Relaxed surfaces of Fe6CoSi (P4/mmm)

Miller indices refer to the conventional cell with roughly a = 4.0 Å, c = 5.6 Å. A slab's termination, or an adsorbate's site, needn't be the most stable one. Unless it was free, the lattice is the bulk crystal's, which may come from another functional.

A (001) slab (2 Co, 12 Fe and 2 Si atoms, net moment 35.7 μB), relaxed in r2SCAN with the first 8 atoms held:
16
Lattice="3.9725 0 0 0 3.9725 0 0 0 24.2363" pbc="T T F"
Fe 0 0 5.872
Si 1.986 1.986 5.966
Fe 1.986 0 7.278
Fe 0 1.986 7.278
Co 0 0 8.713
Fe 1.986 1.986 8.713
Fe 1.986 0 10.131
Fe 0 1.986 10.131
Fe 0 0 11.596
Si 1.986 1.986 11.583
Fe 1.986 0 13.066
Fe 0 1.986 13.066
Co 0 0 14.525
Fe 1.986 1.986 14.494
Fe 1.986 0 15.903
Fe 0 1.986 15.903

A (001) slab with N added as an adsorbate (8 Co, 48 Fe, 1 N and 8 Si atoms, net moment 143 μB), relaxed in r2SCAN with the first 32 atoms held:
65
Lattice="7.945 0 0 0 7.945 0 0 0 24.2363" pbc="T T F"
Fe 0 0 5.872
Fe 3.972 0 5.872
Fe 0 3.972 5.872
Fe 3.972 3.972 5.872
Si 1.986 1.986 5.966
Si 5.959 1.986 5.966
Si 1.986 5.959 5.966
Si 5.959 5.959 5.966
Fe 1.986 0 7.278
Fe 5.959 0 7.278
Fe 0 1.986 7.278
Fe 3.972 1.986 7.278
Fe 1.986 3.972 7.278
Fe 5.959 3.972 7.278
Fe 0 5.959 7.278
Fe 3.972 5.959 7.278
Co 0 0 8.713
Co 3.972 0 8.713
Fe 1.986 1.986 8.713
Fe 5.959 1.986 8.713
Co 0 3.972 8.713
Co 3.972 3.972 8.713
Fe 1.986 5.959 8.713
Fe 5.959 5.959 8.713
Fe 1.986 0 10.131
Fe 5.959 0 10.131
Fe 0 1.986 10.131
Fe 3.972 1.986 10.131
Fe 1.986 3.972 10.131
Fe 5.959 3.972 10.131
Fe 0 5.959 10.131
Fe 3.972 5.959 10.131
Si 1.986 1.986 11.601
Si 5.959 1.986 11.578
Fe 3.977 3.977 11.602
Fe 7.941 3.977 11.602
Si 1.986 5.959 11.578
Si 5.959 5.959 11.588
Fe 3.977 7.941 11.602
Fe 7.941 7.941 11.602
Fe 4.001 1.986 13.06
Fe 7.916 1.986 13.06
Fe 1.986 4 13.059
Fe 5.959 3.975 13.08
Fe 3.975 5.958 13.08
Fe 7.942 5.958 13.08
Fe 1.986 7.916 13.06
Fe 5.959 7.942 13.08
Fe 1.986 1.986 14.359
Co 0.005 0.004 14.533
Co 3.968 0.004 14.533
Fe 5.959 1.986 14.531
Co 0.005 3.967 14.534
Co 3.968 3.967 14.534
Fe 1.986 5.958 14.531
Fe 5.959 5.958 14.517
Fe 5.959 0.034 15.905
Fe 1.986 0.069 15.941
Fe 0.07 1.984 15.941
Fe 3.902 1.984 15.941
Fe 1.986 3.901 15.941
Fe 5.959 3.936 15.907
Fe 0.035 5.959 15.906
Fe 3.937 5.959 15.906
N 1.986 1.985 16.423

A (001) slab with N added as an adsorbate (8 Co, 48 Fe, 1 N and 8 Si atoms, net moment 143.9 μB), relaxed in r2SCAN with the first 32 atoms held:
65
Lattice="7.945 0 0 0 7.945 0 0 0 24.2363" pbc="T T F"
Fe 0 0 5.872
Fe 3.972 0 5.872
Fe 0 3.972 5.872
Fe 3.972 3.972 5.872
Si 1.986 1.986 5.966
Si 5.959 1.986 5.966
Si 1.986 5.959 5.966
Si 5.959 5.959 5.966
Fe 1.986 0 7.278
Fe 5.959 0 7.278
Fe 0 1.986 7.278
Fe 3.972 1.986 7.278
Fe 1.986 3.972 7.278
Fe 5.959 3.972 7.278
Fe 0 5.959 7.278
Fe 3.972 5.959 7.278
Co 0 0 8.713
Co 3.972 0 8.713
Fe 1.986 1.986 8.713
Fe 5.959 1.986 8.713
Co 0 3.972 8.713
Co 3.972 3.972 8.713
Fe 1.986 5.959 8.713
Fe 5.959 5.959 8.713
Fe 1.986 0 10.131
Fe 5.959 0 10.131
Fe 0 1.986 10.131
Fe 3.972 1.986 10.131
Fe 1.986 3.972 10.131
Fe 5.959 3.972 10.131
Fe 0 5.959 10.131
Fe 3.972 5.959 10.131
Fe 0 0 11.603
Fe 3.972 0 11.606
Si 1.992 1.98 11.595
Si 5.953 1.98 11.595
Fe 0 3.972 11.594
Fe 3.972 3.972 11.603
Si 1.992 5.964 11.595
Si 5.953 5.964 11.595
Fe 1.989 0 13.089
Fe 5.956 0 13.089
Fe 0 1.973 13.068
Fe 3.972 1.984 13.089
Fe 1.999 3.972 13.068
Fe 5.946 3.972 13.068
Fe 0 5.971 13.068
Fe 3.972 5.961 13.089
Co 0 3.972 14.402
Fe 1.976 1.996 14.517
Fe 5.969 1.996 14.517
Fe 1.976 5.948 14.517
Fe 5.969 5.948 14.517
Co 0 -0.001 14.568
Co 3.972 0 14.56
Co 3.972 3.972 14.568
Fe 1.946 0 15.909
Fe 5.999 0 15.909
Fe 3.972 2.026 15.909
Fe 3.972 5.918 15.909
Fe 0 2.055 15.982
Fe 1.916 3.972 15.982
Fe 6.029 3.972 15.982
Fe 0 5.888 15.982
N 0 3.971 16.463

A (001) slab (8 Co, 48 Fe and 8 Si atoms, net moment 143.9 μB), relaxed in r2SCAN with the first 32 atoms held:
64
Lattice="7.945 0 0 0 7.945 0 0 0 24.2363" pbc="T T F"
Fe 0 0 5.872
Fe 3.972 0 5.872
Fe 0 3.972 5.872
Fe 3.972 3.972 5.872
Si 1.986 1.986 5.966
Si 5.959 1.986 5.966
Si 1.986 5.959 5.966
Si 5.959 5.959 5.966
Fe 1.986 0 7.278
Fe 5.959 0 7.278
Fe 0 1.986 7.278
Fe 3.972 1.986 7.278
Fe 1.986 3.972 7.278
Fe 5.959 3.972 7.278
Fe 0 5.959 7.278
Fe 3.972 5.959 7.278
Co 0 0 8.713
Co 3.972 0 8.713
Fe 1.986 1.986 8.713
Fe 5.959 1.986 8.713
Co 0 3.972 8.713
Co 3.972 3.972 8.713
Fe 1.986 5.959 8.713
Fe 5.959 5.959 8.713
Fe 1.986 0 10.131
Fe 5.959 0 10.131
Fe 0 1.986 10.131
Fe 3.972 1.986 10.131
Fe 1.986 3.972 10.131
Fe 5.959 3.972 10.131
Fe 0 5.959 10.131
Fe 3.972 5.959 10.131
Fe 3.973 -0.001 11.597
Fe 7.944 -0.001 11.597
Si 1.986 1.986 11.584
Si 5.959 1.986 11.584
Fe -0.001 3.973 11.597
Fe 3.973 3.973 11.597
Si 1.986 5.959 11.584
Si 5.959 5.959 11.586
Fe 1.986 0 13.069
Fe 5.959 0.001 13.073
Fe 0 1.986 13.069
Fe 3.973 1.986 13.069
Fe 1.986 3.972 13.07
Fe 5.959 3.971 13.072
Fe 0.001 5.959 13.072
Fe 3.971 5.959 13.072
Co 0.001 0.001 14.532
Co 3.971 0.001 14.532
Fe 1.986 1.985 14.501
Fe 5.959 1.985 14.506
Co 0.001 3.972 14.531
Co 3.972 3.972 14.531
Fe 1.986 5.96 14.506
Fe 5.959 5.959 14.502
Fe 1.986 0.007 15.916
Fe 5.959 0.004 15.911
Fe 0.006 1.986 15.914
Fe 3.966 1.986 15.914
Fe 1.986 3.967 15.913
Fe 5.959 3.968 15.909
Fe 0.005 5.96 15.91
Fe 3.968 5.96 15.91
